Relaxed structures: Pm-3n Nb3Sn(110) on P-6m2 TaN(10-10)

2 cells of Nb3Sn(110) on 9 of TaN(10-10), with [1-1-1] along [1-210]; the film is strained by +0.0% and −4.1% in the plane and +2.1% along its normal. The learned potential PET-MAD placed the film on the substrate, for up to three pairs of terminations. DFT then relaxed up to 6 Å on each side of the interface, with the rest of the substrate held and the rest of the film rigid, and the same atoms of each slab alone.

The interface (45 N, 48 Nb, 16 Sn and 45 Ta atoms), relaxed in r2SCAN+rVV10:
154
Lattice="0 8.7915 0 -8.6423 -2.9305 0 0 0 40.32" pbc="T T F"
Ta -5.761 0.002 6.774
Ta -2.88 0.002 6.774
Ta 0.001 0.002 6.774
Ta -5.761 2.932 6.774
Ta -2.88 2.932 6.774
Ta 0.001 2.932 6.774
Ta -5.761 5.863 6.774
Ta -2.88 5.863 6.774
Ta 0.001 5.863 6.774
N -7.203 -1.464 7.609
N -4.323 -1.464 7.609
N -7.203 1.467 7.609
N -4.323 1.467 7.609
N -1.442 1.467 7.609
N -7.203 4.397 7.609
N -4.323 4.397 7.609
N -1.442 4.397 7.609
N -1.442 7.328 7.609
Ta -8.64 -1.465 9.293
Ta -5.76 -1.465 9.293
Ta -8.64 1.466 9.293
Ta -5.76 1.466 9.293
Ta -2.879 1.465 9.293
Ta -8.64 4.396 9.293
Ta -5.76 4.396 9.293
Ta -2.879 4.396 9.293
Ta -2.879 7.326 9.293
N -7.205 -0.001 10.143
N -4.324 -0.001 10.143
N -1.443 -0.001 10.143
N -7.205 2.929 10.143
N -4.324 2.929 10.143
N -1.443 2.929 10.143
N -7.205 5.86 10.143
N -4.324 5.86 10.143
N -1.443 5.86 10.143
Ta -5.761 0 11.826
Ta -2.881 0 11.826
Ta 0 0 11.826
Ta -5.761 2.931 11.826
Ta -2.881 2.93 11.826
Ta 0 2.93 11.826
Ta -5.761 5.861 11.826
Ta -2.881 5.861 11.826
Ta 0 5.861 11.826
N -7.202 -1.465 12.672
N -4.321 -1.465 12.672
N -7.202 1.465 12.672
N -4.321 1.465 12.672
N -1.44 1.465 12.672
N -7.202 4.396 12.672
N -4.321 4.396 12.672
N -1.44 4.396 12.672
N -1.44 7.326 12.672
Ta -8.64 -1.464 14.372
Ta -5.759 -1.459 14.364
Ta -5.762 1.462 14.369
Ta -2.879 1.465 14.371
Ta -5.764 4.393 14.359
Ta -2.88 4.389 14.36
Ta 0.001 4.393 14.37
Ta -2.877 7.331 14.363
Ta 0.001 7.327 14.37
N -7.198 0 15.216
N -4.319 0.004 15.218
N -1.435 -0.001 15.228
N -7.211 2.937 15.214
N -4.327 2.928 15.207
N -1.433 2.923 15.216
N -7.2 5.857 15.209
N -4.317 5.857 15.189
N -1.439 5.864 15.206
Ta -8.631 -2.918 16.937
Ta -5.733 -0.001 16.943
Ta -2.865 0.005 16.932
Ta -5.772 2.927 16.906
Ta -2.902 2.912 16.92
Ta -0.004 2.93 16.934
Ta -2.883 5.84 16.881
Ta -5.749 5.859 16.882
Ta -0.009 5.866 16.925
N -7.162 -1.441 17.554
N -7.214 1.444 17.558
N -1.467 4.382 17.559
N -4.253 7.311 17.589
N -4.325 1.471 17.655
N -1.432 1.477 17.651
N -7.215 4.407 17.726
N -4.402 4.399 17.659
N -1.408 7.32 17.741
Nb -3.163 7.257 19.397
Nb -6.894 -1.88 19.492
Nb -7.182 1.825 19.516
Nb -2.083 4.183 19.476
Nb -5.582 4.392 19.521
Nb -0.126 7.458 19.577
Nb -1.572 1.312 19.691
Nb -4.377 1.872 19.704
Nb -5.063 -0.452 21.171
Nb -8.184 -0.196 21.162
Nb -3.782 5.557 21.345
Nb -0.715 5.394 21.354
Sn -2.134 7.829 22.078
Sn -6.464 1.875 22.249
Sn -2.305 3.091 22.156
Sn -6.54 6.063 22.21
Nb -0.462 1.108 23.149
Nb -3.908 0.973 23.188
Nb -8.226 3.95 23.222
Nb -4.824 4.008 23.226
Nb -6.492 -0.412 24.125
Nb -0.061 3.929 24.057
Nb -2.182 5.471 24.096
Nb -4.349 6.913 24.053
Nb -1.648 -0.445 25.019
Nb -5.969 2.486 25.019
Nb -2.674 2.497 25.021
Nb -6.996 5.427 25.021
Sn -4.323 0.292 26
Sn -0.001 1.758 26.001
Sn -4.322 4.688 26.001
Sn -0.002 6.153 26
Nb -5.969 -1.909 26.983
Nb -6.996 1.031 26.981
Nb -1.648 3.952 26.983
Nb -2.674 6.892 26.981
Nb -2.164 1.025 27.886
Nb -4.324 2.49 27.935
Nb -6.485 3.956 27.886
Nb -0.003 8.351 27.935
Nb -8.138 -0.45 28.856
Nb -4.83 -0.427 28.857
Nb -3.817 5.411 28.856
Nb -0.509 5.434 28.857
Sn -6.485 1.752 29.793
Sn -2.162 3.228 29.793
Sn -6.483 6.159 29.793
Sn -2.164 7.613 29.793
Nb -0.561 0.981 30.808
Nb -3.766 1.073 30.809
Nb -4.882 3.912 30.808
Nb -8.088 4.004 30.809
Nb -6.485 -0.439 31.716
Nb -0.002 3.956 31.651
Nb -2.164 5.422 31.716
Nb -4.323 6.886 31.651
Nb -1.703 -0.516 32.659
Nb -6.024 2.415 32.659
Nb -2.626 2.571 32.661
Nb -6.947 5.502 32.661
Sn -4.317 0.287 33.6
Sn -0.009 1.765 33.602
Sn -8.639 3.217 33.6
Sn -4.331 4.695 33.602

The strained slab of Pm-3n Nb3Sn(110) alone (48 Nb and 16 Sn atoms), relaxed in r2SCAN+rVV10:
64
Lattice="0 8.7915 0 -8.6423 -2.9305 0 0 0 28" pbc="T T F"
Nb -6.131 -2.003 6.931
Nb -6.922 1.317 6.932
Nb -1.81 3.858 6.931
Nb -2.601 7.178 6.932
Nb -2.195 1.12 7.814
Nb -6.516 4.05 7.814
Nb -4.358 2.58 7.879
Nb -0.037 8.441 7.879
Nb -4.902 -0.353 8.411
Nb -8.141 -0.34 8.411
Nb -3.819 5.521 8.411
Nb -0.58 5.508 8.411
Sn -6.547 1.821 9.687
Sn -2.174 3.349 9.688
Sn -6.495 6.279 9.688
Sn -2.225 7.682 9.687
Nb -3.833 1.14 10.606
Nb -0.566 1.1 10.607
Nb -4.887 4.03 10.607
Nb -8.154 4.07 10.606
Nb -0.038 4.05 11.502
Nb -4.36 6.98 11.502
Nb -6.521 -0.346 11.601
Nb -2.199 5.515 11.601
Nb -1.686 -0.351 12.465
Nb -6.007 2.579 12.465
Nb -2.712 2.59 12.467
Nb -7.033 5.521 12.467
Sn -4.361 0.385 13.446
Sn -0.039 1.852 13.447
Sn -4.36 4.782 13.447
Sn -0.039 6.246 13.446
Nb -6.007 -1.815 14.428
Nb -7.033 1.124 14.427
Nb -1.686 4.046 14.428
Nb -2.712 6.985 14.427
Nb -2.201 1.119 15.332
Nb -6.522 4.049 15.332
Nb -4.362 2.584 15.381
Nb -0.041 8.445 15.381
Nb -8.175 -0.357 16.302
Nb -4.868 -0.333 16.303
Nb -3.854 5.504 16.302
Nb -0.546 5.528 16.303
Sn -6.522 1.845 17.239
Sn -2.2 3.322 17.239
Sn -6.521 6.253 17.239
Sn -2.201 7.706 17.239
Nb -0.598 1.075 18.254
Nb -3.804 1.167 18.255
Nb -4.919 4.005 18.254
Nb -8.125 4.098 18.255
Nb -0.04 4.049 19.096
Nb -4.361 6.98 19.096
Nb -6.523 -0.345 19.162
Nb -2.202 5.516 19.162
Nb -1.74 -0.422 20.105
Nb -6.062 2.509 20.105
Nb -2.663 2.665 20.107
Nb -6.984 5.596 20.107
Sn -4.355 0.381 21.046
Sn -0.047 1.859 21.048
Sn -4.368 4.789 21.048
Sn -0.034 6.241 21.046

The interface (45 N, 48 Nb, 16 Sn and 45 Ta atoms), relaxed in r2SCAN+rVV10:
154
Lattice="0 8.7915 0 -8.6423 -2.9305 0 0 0 40.96" pbc="T T F"
Ta -5.761 0.002 6.811
Ta -2.88 0.002 6.811
Ta 0.001 0.002 6.811
Ta -5.761 2.932 6.811
Ta -2.88 2.932 6.811
Ta 0.001 2.932 6.811
Ta -5.761 5.863 6.811
Ta -2.88 5.863 6.811
Ta 0.001 5.863 6.811
N -7.203 -1.464 7.646
N -4.323 -1.464 7.646
N -7.203 1.467 7.646
N -4.323 1.467 7.646
N -1.442 1.467 7.646
N -7.203 4.397 7.646
N -4.323 4.397 7.646
N -1.442 4.397 7.646
N -1.442 7.328 7.646
Ta -8.64 -1.465 9.329
Ta -5.76 -1.465 9.329
Ta -8.64 1.466 9.329
Ta -5.76 1.466 9.329
Ta -2.879 1.465 9.329
Ta -8.64 4.396 9.329
Ta -5.76 4.396 9.329
Ta -2.879 4.396 9.329
Ta -2.879 7.326 9.329
N -7.205 -0.001 10.18
N -4.324 -0.001 10.18
N -1.443 -0.001 10.18
N -7.205 2.929 10.18
N -4.324 2.929 10.18
N -1.443 2.929 10.18
N -7.205 5.86 10.18
N -4.324 5.86 10.18
N -1.443 5.86 10.18
Ta -5.761 0 11.863
Ta -2.881 0 11.863
Ta 0 0 11.863
Ta -5.761 2.931 11.863
Ta -2.881 2.93 11.863
Ta 0 2.93 11.863
Ta -5.761 5.861 11.863
Ta -2.881 5.861 11.863
Ta 0 5.861 11.863
N -7.202 -1.465 12.709
N -4.321 -1.465 12.709
N -7.202 1.465 12.709
N -4.321 1.465 12.709
N -1.44 1.465 12.709
N -7.202 4.396 12.709
N -4.321 4.396 12.709
N -1.44 4.396 12.709
N -1.44 7.326 12.709
Ta -5.762 -1.474 14.396
Ta -5.763 1.473 14.394
Ta -2.881 1.469 14.406
Ta 0 1.467 14.405
Ta -8.641 4.397 14.405
Ta -5.758 4.397 14.414
Ta -2.879 4.392 14.412
Ta -0.001 4.395 14.411
Ta -2.878 7.323 14.399
N -7.208 0.004 15.233
N -4.321 -0.005 15.223
N -1.439 0.005 15.238
N -4.327 2.941 15.249
N -7.197 2.938 15.264
N -1.441 2.934 15.275
N -1.437 5.844 15.255
N -7.197 5.859 15.258
N -4.312 5.852 15.256
Ta -8.628 -2.926 16.948
Ta -5.762 -0.028 16.88
Ta -2.894 0.008 16.944
Ta -8.631 2.947 16.957
Ta -2.893 2.907 16.994
Ta -0.016 2.921 16.987
Ta -5.751 2.958 16.97
Ta -2.886 5.85 16.955
Ta -5.739 5.858 16.997
N -1.444 7.324 17.513
N -7.187 -1.45 17.575
N -4.361 1.457 17.552
N -4.303 7.331 17.634
N -1.447 1.431 17.664
N -7.246 1.471 17.661
N -7.175 4.426 17.715
N -4.258 4.381 17.715
N -1.458 4.399 17.872
Sn -5.738 1.19 19.438
Nb -7.246 -1.318 19.615
Nb -0.045 4.485 19.635
Sn -1.414 7.209 19.611
Nb -4.281 -1.252 19.726
Nb -1.214 1.266 19.722
Nb -3.08 4.293 19.671
Nb -7.306 4.775 19.794
Nb -3.45 1.715 20.966
Nb -5.758 3.225 21.134
Nb -0.946 3.196 21.744
Nb -5.263 6.05 21.676
Nb -6.394 0.118 21.924
Nb -2.124 5.928 21.856
Sn -8.082 -2.15 22.499
Sn -3.664 -0.556 22.704
Sn -8.016 2.435 22.691
Sn -3.632 3.866 22.843
Nb -5.324 1.666 23.697
Nb -1.984 1.651 23.665
Nb -6.33 4.644 23.689
Nb -1.048 7.461 23.791
Nb -5.884 -1.291 24.566
Nb -7.987 0.142 24.647
Nb -1.49 4.58 24.596
Nb -3.705 6.069 24.684
Nb -8.533 -2.752 25.565
Nb -3.185 0.167 25.563
Nb -7.507 3.098 25.563
Nb -4.212 3.109 25.565
Sn -5.86 0.904 26.544
Sn -1.538 2.37 26.545
Sn -5.859 5.301 26.545
Sn -1.539 6.765 26.544
Nb -7.506 -1.296 27.526
Nb -4.212 -1.288 27.525
Nb -8.533 1.643 27.525
Nb -3.185 4.564 27.526
Nb -3.701 1.637 28.43
Nb -8.022 4.568 28.43
Nb -1.541 0.172 28.479
Nb -5.862 3.102 28.479
Nb -6.358 0.192 29.421
Nb -1.032 3.098 29.401
Nb -5.353 6.028 29.401
Nb -2.037 6.053 29.421
Sn -8.027 -2.028 30.32
Sn -3.698 -0.567 30.308
Sn -8.019 2.363 30.308
Sn -3.706 3.833 30.32
Nb -2.1 1.601 31.366
Nb -6.421 4.532 31.366
Nb -5.308 1.667 31.465
Nb -0.987 7.528 31.465
Nb -5.862 -1.285 32.181
Nb -8.063 0.162 32.221
Nb -1.541 4.576 32.181
Nb -3.742 6.023 32.221
Nb -8.443 -2.641 33.147
Nb -3.169 0.107 33.086
Nb -7.49 3.038 33.086
Nb -4.121 3.22 33.147
Sn -1.546 2.365 34.176
Sn -5.867 5.295 34.176

The strained slab of Pm-3n Nb3Sn(110) alone (48 Nb and 16 Sn atoms), relaxed in r2SCAN+rVV10:
64
Lattice="0 8.7915 0 -8.6423 -2.9305 0 0 0 28.8" pbc="T T F"
Sn -5.715 0.909 6.765
Sn -1.397 6.768 6.763
Nb -7.336 -1.345 7.827
Nb -3.933 -1.127 7.762
Nb -8.253 1.805 7.76
Nb -2.996 4.501 7.827
Nb -3.664 1.614 8.731
Nb -7.988 4.543 8.731
Nb -1.494 0.219 8.758
Nb -5.815 3.151 8.759
Nb -0.938 3.145 9.461
Nb -5.263 6.076 9.462
Nb -6.313 0.125 9.568
Nb -1.995 5.987 9.567
Sn -7.948 -2.021 10.606
Sn -3.624 -0.586 10.611
Sn -7.946 2.344 10.611
Sn -3.626 3.84 10.605
Nb -1.971 1.637 11.526
Nb -6.293 4.567 11.523
Nb -5.274 1.633 11.553
Nb -0.953 7.493 11.553
Nb -5.787 -1.309 12.429
Nb -1.466 4.553 12.429
Nb -7.967 0.155 12.537
Nb -3.645 6.016 12.536
Nb -8.473 -2.771 13.415
Nb -3.125 0.149 13.414
Nb -7.446 3.079 13.414
Nb -4.151 3.091 13.415
Sn -5.8 0.885 14.395
Sn -1.478 2.352 14.396
Sn -5.799 5.282 14.396
Sn -1.479 6.747 14.395
Nb -7.446 -1.315 15.377
Nb -4.151 -1.306 15.375
Nb -8.473 1.624 15.375
Nb -3.125 4.546 15.377
Nb -1.48 0.153 16.329
Nb -3.641 1.619 16.28
Nb -5.801 3.084 16.329
Nb -7.962 4.549 16.28
Nb -6.298 0.174 17.271
Nb -0.972 3.079 17.252
Nb -5.293 6.01 17.252
Nb -1.976 6.035 17.271
Sn -7.967 -2.046 18.171
Sn -3.638 -0.585 18.158
Sn -7.959 2.345 18.158
Sn -3.645 3.815 18.171
Nb -2.039 1.583 19.216
Nb -6.361 4.514 19.216
Nb -5.248 1.648 19.316
Nb -0.926 7.51 19.316
Nb -5.802 -1.304 20.031
Nb -1.481 4.557 20.031
Nb -8.003 0.143 20.071
Nb -3.682 6.004 20.071
Nb -3.109 0.089 20.936
Nb -7.43 3.019 20.936
Nb -8.382 -2.659 20.997
Nb -4.061 3.202 20.997
Sn -1.486 2.346 22.027
Sn -5.807 5.277 22.027
